Relaxed structures: SrCO3

Films of SrCO3 with (010) faces were cut to different thicknesses. Each has the bulk's composition, and bare surfaces. Indices refer to the conventional cell of the ordered crystal (P21/m). The in-plane lattice was held at the bulk's, and all atoms relaxed.

SrCO3 (P21/m), relaxed in HSE06 (VASP):
{"group": "P2_1/m", "cell": {"a": 4.296, "b": 5.103, "c": 6.553, "beta": 109.06}, "sites": [["C", "2e", 0.4962, 0.25, 0.2541], ["O", "2e", 0.1956, 0.25, 0.1283], ["O", "4f", 0.3581, 0.532, 0.6768], ["Sr", "2e", 0.1028, 0.75, 0.2725]]}

SrCO3 (P21/m), relaxed in PBEsol (VASP):
{"group": "P2_1/m", "cell": {"a": 4.276, "b": 5.072, "c": 6.41, "beta": 108.27}, "sites": [["C", "2e", 0.4969, 0.25, 0.2545], ["O", "2e", 0.1922, 0.25, 0.1306], ["O", "4f", 0.3557, 0.5289, 0.677], ["Sr", "2e", 0.1068, 0.75, 0.2726]]}

SrCO3 (P21/m), relaxed in r2SCAN-L (VASP):
{"group": "P2_1/m", "cell": {"a": 4.304, "b": 5.094, "c": 6.389, "beta": 107.87}, "sites": [["C", "2e", 0.4998, 0.25, 0.2533], ["O", "2e", 0.1963, 0.25, 0.1315], ["O", "4f", 0.3538, 0.5294, 0.679], ["Sr", "2e", 0.1095, 0.75, 0.272]]}

The (010) surface of SrCO3 (P21/m), 5.1 Å film, relaxed in HSE06 (VASP):
10
Lattice="6.5534 -0.0162 0 -1.3929 4.0635 0 0 0 17.768" pbc="T T F"
O 3.342 1.66 6.619
C 3.996 2.069 7.608
O 4.713 3.138 7.624
Sr 1.606 0.372 7.835
O 3.881 1.433 8.769
O 1.28 2.614 8.999
Sr 3.555 3.676 9.933
O 0.448 0.909 10.144
C 1.165 1.978 10.16
O 1.818 2.388 11.149

The (010) surface of SrCO3 (P21/m), 5.1 Å film, relaxed in PBEsol (VASP):
10
Lattice="6.4101 0.0093 0 -1.3466 4.059 0 0 0 17.768" pbc="T T F"
O 3.238 1.695 6.599
C 3.896 2.098 7.597
O 4.599 3.188 7.629
Sr 1.566 0.39 7.844
O 3.804 1.436 8.76
O 1.259 2.632 9.008
Sr 3.498 3.678 9.924
O 0.465 0.88 10.139
C 1.167 1.97 10.171
O 1.825 2.373 11.169

The (010) surface of SrCO3 (P21/m), 5.1 Å film, relaxed in r2SCAN (VASP):
10
Lattice="6.4086 0.0179 0 -1.3408 4.0875 0 0 0 17.768" pbc="T T F"
O 3.279 1.699 6.596
C 3.918 2.104 7.602
O 4.614 3.193 7.64
Sr 1.562 0.408 7.821
O 3.812 1.443 8.759
O 1.256 2.663 9.009
Sr 3.506 3.697 9.947
O 0.454 0.912 10.128
C 1.15 2.001 10.166
O 1.788 2.406 11.172

The (010) surface of SrCO3 (P21/m), 7.6 Å film, relaxed in HSE06 (VASP):
15
Lattice="6.5534 -0.0162 0 -1.3929 4.0635 0 0 0 20.2975" pbc="T T F"
O 3.265 1.933 6.645
C 4.05 2.119 7.62
Sr 1.787 0.306 7.748
O 4.87 3.108 7.695
O 3.971 1.326 8.67
O 1.325 2.517 9.035
O 0.761 0.687 10.149
C 1.104 1.924 10.149
Sr 3.672 3.614 10.149
O 1.325 2.517 11.263
O 3.971 1.326 11.628
Sr 1.787 0.306 12.55
O 4.87 3.108 12.603
C 4.05 2.119 12.678
O 3.265 1.933 13.653

The (010) surface of SrCO3 (P21/m), 7.6 Å film, relaxed in PBEsol (VASP):
15
Lattice="6.4101 0.0093 0 -1.3466 4.059 0 0 0 20.2975" pbc="T T F"
O 3.153 1.977 6.658
C 3.95 2.152 7.638
O 4.75 3.168 7.732
Sr 1.764 0.297 7.756
O 3.908 1.325 8.676
O 1.322 2.508 9.027
O 0.792 0.653 10.149
C 1.111 1.908 10.149
Sr 3.623 3.611 10.149
O 1.322 2.508 11.271
O 3.908 1.325 11.622
Sr 1.764 0.297 12.542
O 4.75 3.168 12.566
C 3.95 2.152 12.66
O 3.153 1.977 13.64

The (010) surface of SrCO3 (P21/m), 7.6 Å film, relaxed in r2SCAN (VASP):
15
Lattice="6.4086 0.0179 0 -1.3408 4.0875 0 0 0 20.2975" pbc="T T F"
O 3.15 2.014 6.653
C 3.954 2.174 7.626
Sr 1.765 0.297 7.734
O 4.754 3.184 7.722
O 3.92 1.337 8.652
O 1.32 2.525 9.03
O 0.791 0.673 10.149
C 1.109 1.924 10.149
Sr 3.625 3.64 10.149
O 1.32 2.525 11.268
O 3.92 1.337 11.645
Sr 1.765 0.297 12.564
O 4.754 3.184 12.576
C 3.954 2.174 12.672
O 3.15 2.014 13.644

The (010) surface of SrCO3 (P21/m), 10.1 Å film, relaxed in HSE06 (VASP):
20
Lattice="6.5534 -0.0162 0 -1.3929 4.0635 0 0 0 22.8277" pbc="T T F"
O 3.125 1.88 6.619
C 3.868 2.12 7.611
O 4.658 3.135 7.688
Sr 1.574 0.341 7.761
O 3.776 1.36 8.686
O 1.12 2.534 8.992
C 0.94 1.985 10.145
Sr 3.497 3.634 10.093
O 0.566 0.758 10.199
O 1.228 2.621 11.215
O 3.933 1.426 11.613
O 4.594 3.289 12.629
Sr 1.664 0.414 12.735
C 4.221 2.062 12.682
O 4.041 1.513 13.836
O 1.385 2.687 14.142
O 0.503 0.912 15.14
Sr 3.587 3.706 15.067
C 1.293 1.928 15.217
O 2.036 2.167 16.209

The (010) surface of SrCO3 (P21/m), 10.1 Å film, relaxed in PBEsol (VASP):
20
Lattice="6.4101 0.0093 0 -1.3466 4.059 0 0 0 22.8277" pbc="T T F"
O 3.013 1.944 6.63
C 3.776 2.165 7.623
O 4.555 3.199 7.716
Sr 1.549 0.36 7.785
O 3.721 1.369 8.687
O 1.124 2.553 9.011
Sr 3.443 3.638 10.095
O 0.584 0.747 10.21
C 0.938 1.992 10.168
O 1.207 2.63 11.252
O 3.857 1.438 11.575
O 4.48 3.321 12.618
Sr 1.621 0.43 12.733
C 4.126 2.077 12.66
O 3.939 1.515 13.817
O 1.343 2.699 14.14
Sr 3.514 3.708 15.043
O 0.509 0.869 15.112
C 1.287 1.904 15.205
O 2.05 2.124 16.197

The (010) surface of SrCO3 (P21/m), 10.1 Å film, relaxed in r2SCAN (VASP):
20
Lattice="6.4086 0.0179 0 -1.3408 4.0875 0 0 0 22.8277" pbc="T T F"
O 3.004 2.003 6.62
C 3.785 2.195 7.601
O 4.571 3.219 7.696
Sr 1.558 0.369 7.758
O 3.743 1.381 8.647
O 1.132 2.581 9.02
Sr 3.452 3.668 10.091
O 0.589 0.772 10.204
C 0.939 2.014 10.169
O 1.196 2.648 11.256
O 3.872 1.458 11.572
O 4.479 3.334 12.624
Sr 1.616 0.437 12.737
C 4.129 2.091 12.659
O 3.935 1.525 13.808
O 1.325 2.724 14.181
O 0.497 0.886 15.131
Sr 3.51 3.736 15.07
C 1.283 1.91 15.227
O 2.064 2.102 16.208
